Relaxed structures from a DFT study of an ordered monolayer of the aminosilane C22H49NSi (O-H* + R-SiMe2(NMe2) → O-SiMe2R* + HNMe2, R = octadecyl) on hydroxylated α-Al2O3(0001), with 15.3 bridging OH per nm²

They can include metastable forms, forms that only their symmetry keeps from distorting, and reference structures, such as a clean host or a free molecule. Many lattices were held, and may come from another functional. Learned potentials proposed many of the starting structures, and made any amorphous part.

A slab (35 Al, 40 C, 99 H, 60 O and 2 Si atoms), relaxed in rev-vdW-DF2 with the first 25 atoms held:
236
Lattice="-9.881 7.7793 0 -2.6948 -7.7793 0 0 0 54" pbc="T T F"
Al -2.694 -7.779 1
Al -3.592 -3.111 1
Al -8.084 -1.556 1
Al -4.49 1.556 1
Al -8.982 3.112 1
O -5.887 -5.154 1.137
O -3.316 -4.77 1.137
O -7.807 -3.214 1.137
O -5.167 -2.522 1.137
O -2.294 -2.043 1.137
O -9.658 -0.966 1.137
O -6.786 -0.487 1.137
O -4.214 -0.102 1.137
O -1.574 0.59 1.137
O -11.277 1.069 1.137
O -8.705 1.453 1.137
O -6.065 2.146 1.137
O -10.557 3.702 1.137
O -7.684 4.181 1.137
O -9.604 6.121 1.137
Al -1.796 -5.186 2.002
Al -6.287 -3.63 2.002
Al -2.694 -0.518 2.002
Al -7.185 1.038 2.002
Al -8.084 5.705 2.002
Al -4.487 -5.704 2.3
Al -0.897 -2.592 2.306
Al -5.388 -1.038 2.297
Al -9.881 0.519 2.3
Al -6.29 3.631 2.299
O -2.913 -6.162 3.307
O -4.887 -4.113 3.294
O -2.081 -3.739 3.302
O -6.568 -2.177 3.293
O -3.811 -1.489 3.292
O -1.296 -0.992 3.308
O -11.06 -0.619 3.298
O -8.299 0.071 3.296
O -5.787 0.562 3.293
O -2.967 0.934 3.298
O -10.279 2.105 3.306
O -7.472 2.49 3.301
O -4.712 3.179 3.294
O -9.196 4.732 3.306
O -6.687 5.221 3.296
Al -3.596 -3.111 4.18
Al -8.084 -1.555 4.172
Al -12.566 -0.003 4.198
Al -4.484 1.556 4.16
Al -8.985 3.108 4.192
Al -1.801 -5.189 4.647
Al -6.29 -3.625 4.633
Al -2.69 -0.517 4.643
Al -7.187 1.04 4.637
Al -8.081 5.705 4.646
O -3.325 -4.586 5.526
O -7.805 -2.986 5.494
O -4.973 -2.645 5.497
O -2.48 -2.158 5.486
O -9.463 -1.059 5.478
O -6.959 -0.594 5.493
O -4.223 0.12 5.476
O -11.488 0.972 5.539
O -8.688 1.68 5.532
O -5.907 2.05 5.517
O -3.387 2.521 5.482
O -10.358 3.582 5.495
O -7.849 4.061 5.529
O -9.611 6.348 5.49
O -1.39 0.488 5.564
Al -5.372 -1.056 6.422
Al -9.886 0.528 6.429
Al -10.773 5.172 6.42
Al -4.528 -5.705 6.451
Al -6.271 3.652 6.467
Al -4.543 1.573 6.729
Al -3.574 -3.112 6.781
Al -8.091 -1.516 6.755
Al -0.027 0.007 6.826
Al -8.953 3.134 6.807
O -2.034 -3.547 7.643
O -6.557 -2.031 7.62
O -11.021 -0.487 7.573
O -5.665 0.437 7.619
O -3.02 1.112 7.598
O -10.171 2.04 7.633
O -9.368 4.7 7.634
O -6.553 5.153 7.611
H -8.601 5.322 7.621
H -1.79 -4.5 7.698
O -4.738 -4.233 7.657
H -6.839 -4.036 7.678
O -4 -1.575 7.669
O -1.184 -1.152 7.654
H -3.223 -0.968 7.7
O -8.503 0.008 7.677
H -7.726 0.615 7.688
O -4.896 3.103 7.658
O -7.482 2.728 7.878
O -3.136 -6.358 7.961
H -6.378 -1.788 8.543
H -0.918 -1.61 8.473
H -10.768 -0.411 8.503
H -5.307 0.175 8.486
H -2.995 1.442 8.509
H -9.92 1.794 8.539
H -6.288 4.918 8.517
H -4.413 -4.375 8.563
Si -3.185 -6.46 9.627
H -2.488 -0.136 9.558
Si -7.364 2.72 9.554
H -7.049 0.23 9.72
H -9.593 3.848 9.717
H -5.168 3.932 9.965
H -2.101 -4.216 10.094
H -10.696 0.494 10.136
H -9.176 6.921 10.163
H -3.855 -4.094 10.329
C -2.116 0.582 10.306
C -6.742 1.094 10.33
H -5.635 1.128 10.314
C -9.046 3.119 10.334
H -6.545 5.036 10.339
C -2.985 -4.767 10.443
C -11.731 0.215 10.388
H -2.888 1.381 10.39
C -6.197 3.989 10.354
H -9.693 2.244 10.512
H -8.871 -0.291 10.95
H -3.742 -1.356 10.981
H -8.873 3.569 11.326
H -6.161 3.709 11.423
H -2.885 -4.945 11.531
H -11.811 0.318 11.484
H -1.301 -0.959 11.612
C -2.079 -0.172 11.648
H -7.66 -1.238 11.804
C -7.258 0.883 11.779
C -3.431 -0.844 11.914
C -8.238 -0.294 11.858
H -5.018 -3.01 12.114
H -4.198 -0.066 12.101
H -7.752 1.791 12.174
H -7.727 5.975 12.157
H -1.806 0.497 12.488
H -6.414 0.693 12.465
H -2.631 -2.603 12.879
C -3.445 -1.869 13.047
H -9.844 0.544 13.045
H -6.305 -4.93 13.08
C -4.782 -2.608 13.119
C -9.954 -1.627 13.144
C -9.155 -0.323 13.084
H -9.525 4.577 13.186
H -9.245 -2.468 13.29
H -5.59 -1.887 13.35
H -3.989 -4.455 13.921
H -3.227 -1.38 14.017
H -8.565 -0.201 14.011
C -6.147 -4.516 14.098
C -4.822 -3.754 14.127
H -5.055 1.012 14.066
H -9.085 6.882 14.062
H -11.217 2.943 14.243
C -9.055 4.714 14.181
C -8.346 6.07 14.214
H -6.979 -3.804 14.266
H -8.294 3.911 14.268
H -2.734 1.4 14.942
H -6.591 -0.735 14.984
H -4.643 -3.361 15.147
C -4.897 1.421 15.082
C -3.546 2.132 15.121
H -1.032 -2.513 15.153
H -10.602 -1.542 15.216
H -5.704 2.165 15.235
C -10.728 3.107 15.225
H -9.915 2.354 15.284
C -10.114 4.507 15.261
H -2.91 -6.568 15.407
H -8.195 -2.489 15.832
H -4.269 -0.47 15.934
C -6.431 -0.369 16.017
C -5.056 0.292 16.099
H -3.371 2.54 16.136
H -7.213 0.398 16.188
C -1.85 -4.929 16.348
H -2.69 -4.214 16.265
H -9.661 4.678 16.257
C -2.396 -6.356 16.367
H -11.433 0.707 16.421
H -1.762 -0.425 16.556
H -7.139 3.538 16.646
H -5.874 -2.305 16.807
C -8.032 -2.151 16.875
C -6.641 -1.528 16.989
H -8.797 -1.371 17.062
H -4.891 0.685 17.121
H -11.247 3.064 17.319
H -8.788 1.773 17.43
C -3.359 -6.615 17.525
H -4.18 -5.874 17.489
C -1.258 -0.243 17.526
H -3.344 -2.048 17.634
H -0.442 -0.989 17.585
H -4.812 3.671 17.639
C -6.969 3.848 17.697
C -8.267 -3.324 17.826
H -7.726 4.63 17.906
H -6.476 -1.177 18.026
H -6.463 1.866 18.406
H -2.832 -6.437 18.483
C -8.617 2.066 18.484
H -4.971 -3.686 18.643
C -2.867 -1.889 18.622
H -3.061 0.268 18.608
C -7.212 2.653 18.619
H -2.06 -2.643 18.69
C -2.254 -0.489 18.66
H -9.359 2.856 18.702
H -8.109 -2.99 18.869
H -8.144 0.057 19.195
H -9.878 0.453 19.259
C -8.865 0.866 19.397
C -4.508 -3.553 19.639
H -1.752 -0.331 19.634
H -3.7 -4.304 19.698
C -3.896 -2.154 19.721
H -4.702 -1.396 19.661
H -7.042 2.959 19.669
H -8.759 1.147 20.457
H -5.981 -4.837 20.624
C -5.546 -3.831 20.726
H -6.373 -3.103 20.679
H -3.422 -2.017 20.712
H -5.098 -3.758 21.731

A slab (35 Al, 40 C, 99 H, 60 O and 2 Si atoms), relaxed in rev-vdW-DF2 with the first 25 atoms held:
236
Lattice="-9.881 7.7793 0 -2.6948 -7.7793 0 0 0 54" pbc="T T F"
Al -2.694 -7.779 1
Al -3.592 -3.111 1
Al -8.084 -1.556 1
Al -4.49 1.556 1
Al -8.982 3.112 1
O -5.887 -5.154 1.137
O -3.316 -4.77 1.137
O -7.807 -3.214 1.137
O -5.167 -2.522 1.137
O -2.294 -2.043 1.137
O -9.658 -0.966 1.137
O -6.786 -0.487 1.137
O -4.214 -0.102 1.137
O -1.574 0.59 1.137
O -11.277 1.069 1.137
O -8.705 1.453 1.137
O -6.065 2.146 1.137
O -10.557 3.702 1.137
O -7.684 4.181 1.137
O -9.604 6.121 1.137
Al -1.796 -5.186 2.002
Al -6.287 -3.63 2.002
Al -2.694 -0.518 2.002
Al -7.185 1.038 2.002
Al -8.084 5.705 2.002
Al -4.493 -5.701 2.298
Al -5.39 -1.037 2.301
Al -9.877 0.519 2.3
Al -6.287 3.632 2.305
Al -10.778 5.184 2.297
O -2.916 -6.151 3.294
O -4.888 -4.109 3.299
O -2.082 -3.735 3.303
O -6.566 -2.174 3.307
O -3.811 -1.49 3.301
O -1.296 -1.002 3.288
O -11.054 -0.627 3.298
O -8.302 0.062 3.309
O -5.79 0.552 3.3
O -2.979 0.935 3.294
O -10.275 2.112 3.287
O -7.468 2.487 3.299
O -4.706 3.179 3.303
O -9.199 4.735 3.293
O -6.682 5.232 3.31
Al -2.694 -7.777 4.149
Al -3.596 -3.109 4.192
Al -8.075 -1.557 4.203
Al -4.492 1.553 4.181
Al -8.984 3.111 4.175
Al -1.8 -5.185 4.634
Al -6.29 -3.63 4.647
Al -2.699 -0.521 4.631
Al -7.186 1.038 4.648
Al -8.076 5.705 4.644
O -3.326 -4.54 5.523
O -7.809 -2.982 5.505
O -4.986 -2.641 5.522
O -2.482 -2.15 5.505
O -6.99 -0.579 5.549
O -4.213 0.115 5.494
O -1.397 0.477 5.485
O -11.452 0.949 5.457
O -8.708 1.647 5.516
O -5.862 2.029 5.497
O -3.349 2.528 5.521
O -10.362 3.585 5.481
O -7.864 4.07 5.49
O -9.615 6.335 5.491
O -9.472 -1.066 5.564
Al -5.386 -1.029 6.434
Al -9.9 0.524 6.45
Al -6.269 3.616 6.441
Al -10.778 5.164 6.404
Al -4.471 -5.69 6.473
Al -0.025 0.008 6.7
Al -3.635 -3.126 6.813
Al -8.107 -1.54 6.833
Al -4.451 1.568 6.778
Al -8.963 3.128 6.769
O -3.054 -6.24 7.576
H -2.292 -5.617 7.603
O -2.037 -3.552 7.599
O -6.535 -2.033 7.626
O -11.104 -0.444 7.62
O -10.156 2.013 7.605
O -7.428 2.687 7.642
O -4.864 3.108 7.648
H -6.823 -4.018 7.682
O -4.018 -1.568 7.667
H -3.158 -1.103 7.678
O -1.216 -1.048 7.673
O -5.629 0.476 7.655
O -2.911 1.181 7.675
H -7.183 1.736 7.709
O -9.403 4.672 7.661
O -6.562 5.078 7.656
H -8.62 5.273 7.702
O -4.643 -4.232 7.873
O -8.528 -0.083 7.917
H -2.454 0.357 7.934
H -1.821 -3.42 8.535
H -6.345 -1.803 8.549
H -0.823 -1.351 8.514
H -11.101 -0.074 8.518
H -5.276 0.219 8.525
H -9.909 1.891 8.539
H -6.331 4.665 8.508
Si -4.507 -4.434 9.543
Si -8.594 -0.034 9.59
H -7.898 6.209 9.595
H -2.105 -5.248 9.792
H -3.777 1.836 9.823
H -8.12 2.424 9.854
H -3.257 -6.578 10.063
H -4.685 -1.922 10.097
C -3.09 -5.502 10.214
H -3.03 -2.51 10.165
H -5.045 3.883 10.231
H -6.714 -1.594 10.316
H -6.137 0.113 10.258
C -8.842 1.713 10.285
H -9.847 2.172 10.251
C -4.078 -2.791 10.37
C -9.919 -1.17 10.368
C -7 -0.542 10.456
C -3.312 2.607 10.456
H -9.983 6.82 10.639
H -9.384 -2.062 10.74
C -7.093 -4.269 11.05
H -3.049 -5.302 11.302
H -2.83 2.061 11.295
H -10.865 0.528 11.405
H -8.626 1.603 11.361
H -6.648 -3.382 11.539
H -4.158 -2.942 11.461
C -10.755 -0.565 11.52
H -7.215 -0.453 11.537
H -5.586 1.806 11.649
H -7.111 3.774 11.619
C -9.47 6.624 11.605
H -2.311 -0.66 11.665
H -9.419 5.524 11.7
C -5.265 2.774 12.079
H -10.234 -0.711 12.486
C -6.507 3.548 12.518
H -1.964 -2.096 12.634
C -1.904 -0.99 12.641
H -9.23 3.451 12.606
H -3.061 -7.246 12.714
H -4.661 -0.647 12.681
C -0.438 -0.571 12.735
H -6.215 4.527 12.948
H -4.641 2.521 12.961
H -7.469 1.731 13.2
H -1.682 -4.789 13.391
C -7.392 2.792 13.514
H -4.223 -2.063 13.644
C -8.798 3.382 13.623
C -4.236 -0.955 13.656
H -7.019 -0.774 13.713
H -2.787 0.659 13.738
H -9.901 6.89 13.709
C -2.796 -0.449 13.759
H -8.737 4.422 13.998
H -9.731 1.512 14.198
H -4.119 -5.081 14.303
C -11.194 3.09 14.432
C -9.755 2.579 14.503
H -6.911 2.772 14.511
H -6.476 -2.199 14.607
H -1.326 -3.604 14.658
C -6.56 -1.095 14.669
H -9.321 -1.017 14.688
H -2.375 -0.741 14.741
C -5.16 -0.492 14.781
H -5.23 0.614 14.78
H -2.25 -6.496 15.18
C -3.705 -4.893 15.315
C -2.266 -5.407 15.386
H -3.702 -3.793 15.444
H -3.814 2.679 15.401
H -8.793 -2.448 15.583
H -9.406 2.604 15.554
H -8.938 6.409 15.594
C -8.89 -1.347 15.656
H -4.719 -0.771 15.759
C -7.501 -0.73 15.817
H -7.591 0.372 15.887
H -1.971 1.164 16.208
C -4.616 -5.521 16.37
H -1.894 -5.287 16.422
C -6.033 -4.947 16.391
H -1.391 -1.782 16.415
H -5.983 -3.85 16.54
H -6.105 2.584 16.506
H -8.413 5.024 16.559
C -8.539 6.124 16.588
H -7.058 -1.064 16.777
C -9.867 -0.998 16.778
H -9.989 0.101 16.833
H -3.75 -2.218 17.165
H -4.237 1.11 17.335
H -4.158 -5.383 17.369
C -1.027 -2.004 17.438
C -4.214 2.208 17.478
H -8.397 2.361 17.529
C -5.648 2.736 17.503
H -10.746 4.68 17.468
H -5.639 3.832 17.67
C -9.572 6.486 17.655
H -9.731 7.582 17.659
H -9.44 -1.31 17.752
C -3.423 -2.381 18.21
H -3.231 -3.466 18.3
C -2.115 -1.624 18.443
H -2.304 -0.534 18.387
H -6.494 0.966 18.405
H -10.761 2.055 18.526
H -3.742 2.376 18.467
C -7.978 2.528 18.541
C -6.523 2.062 18.56
H -8.021 3.622 18.712
H -9.176 6.23 18.658
H -5.471 -2.544 18.963
H -4.784 -0.904 19.064
C -4.547 -1.976 19.162
H -8.801 0.726 19.4
H -1.755 -1.82 19.472
C -10.321 2.264 19.516
C -8.86 1.817 19.569
H -6.091 2.24 19.564
H -10.411 3.349 19.697
H -4.263 -2.158 20.212
H -10.934 1.745 20.269
H -8.452 1.993 20.581

A slab (35 Al, 15 H and 60 O atoms), relaxed in rev-vdW-DF2 with the first 25 atoms held:
110
Lattice="-9.881 7.7793 0 -2.6948 -7.7793 0 0 0 54" pbc="T T F"
Al -2.694 -7.779 1
Al -3.592 -3.111 1
Al -8.084 -1.556 1
Al -4.49 1.556 1
Al -8.982 3.112 1
O -5.887 -5.154 1.137
O -3.316 -4.77 1.137
O -7.807 -3.214 1.137
O -5.167 -2.522 1.137
O -2.294 -2.043 1.137
O -9.658 -0.966 1.137
O -6.786 -0.487 1.137
O -4.214 -0.102 1.137
O -1.574 0.59 1.137
O -11.277 1.069 1.137
O -8.705 1.453 1.137
O -6.065 2.146 1.137
O -10.557 3.702 1.137
O -7.684 4.181 1.137
O -9.604 6.121 1.137
Al -1.796 -5.186 2.002
Al -6.287 -3.63 2.002
Al -2.694 -0.518 2.002
Al -7.185 1.038 2.002
Al -8.084 5.705 2.002
Al -4.491 -5.704 2.301
Al -0.897 -2.592 2.301
Al -5.389 -1.037 2.3
Al -9.88 0.519 2.301
Al -6.287 3.631 2.301
O -2.912 -6.156 3.301
O -4.889 -4.111 3.298
O -2.078 -3.733 3.299
O -6.569 -2.178 3.298
O -3.811 -1.489 3.301
O -1.296 -0.999 3.298
O -11.061 -0.622 3.298
O -8.302 0.067 3.3
O -5.788 0.557 3.298
O -2.976 0.934 3.299
O -10.278 2.113 3.298
O -7.467 2.49 3.298
O -4.709 3.178 3.301
O -9.201 4.735 3.3
O -6.686 5.224 3.298
Al -3.592 -3.113 4.181
Al -8.082 -1.557 4.181
Al -4.49 1.554 4.181
Al -8.981 3.111 4.181
Al -9.879 7.778 4.181
Al -1.798 -5.185 4.641
Al -6.29 -3.63 4.641
Al -2.696 -0.518 4.641
Al -7.188 1.038 4.64
Al -8.086 5.706 4.641
O -3.318 -4.547 5.504
O -7.81 -2.992 5.503
O -4.981 -2.632 5.507
O -2.478 -2.148 5.508
O -9.474 -1.077 5.508
O -6.969 -0.593 5.506
O -4.217 0.121 5.503
O -1.389 0.479 5.508
O -11.461 0.964 5.507
O -8.709 1.676 5.503
O -5.88 2.035 5.507
O -3.376 2.52 5.507
O -10.372 3.591 5.508
O -7.868 4.075 5.507
O -9.606 6.344 5.504
Al -4.488 -5.706 6.436
Al -5.387 -1.039 6.435
Al -9.878 0.518 6.436
Al -6.285 3.629 6.436
Al -10.776 5.186 6.437
Al -2.716 -7.758 6.78
Al -3.614 -3.09 6.78
Al -8.106 -1.535 6.779
Al -4.513 1.577 6.779
Al -9.005 3.133 6.779
O -2.067 -3.583 7.627
O -6.559 -2.029 7.623
O -11.051 -0.47 7.628
O -2.966 1.083 7.625
O -7.458 2.641 7.626
O -3.11 -6.228 7.693
H -2.346 -5.603 7.716
O -4.75 -4.222 7.675
H -6.837 -4.048 7.715
O -4.008 -1.56 7.692
O -1.156 -1.111 7.675
H -3.245 -0.934 7.716
O -8.498 -0.005 7.691
O -5.651 0.445 7.672
H -7.731 0.617 7.713
O -10.139 2 7.675
O -4.906 3.106 7.692
O -9.397 4.663 7.693
O -6.548 5.112 7.673
H -8.632 5.286 7.717
H -4.353 -4.517 8.513
H -1.882 -3.342 8.547
H -6.368 -1.798 8.545
H -0.756 -1.406 8.512
H -10.873 -0.217 8.547
H -5.26 0.152 8.513
H -2.78 1.323 8.546
H -9.733 1.702 8.508
H -7.274 2.884 8.546
H -6.154 4.82 8.514
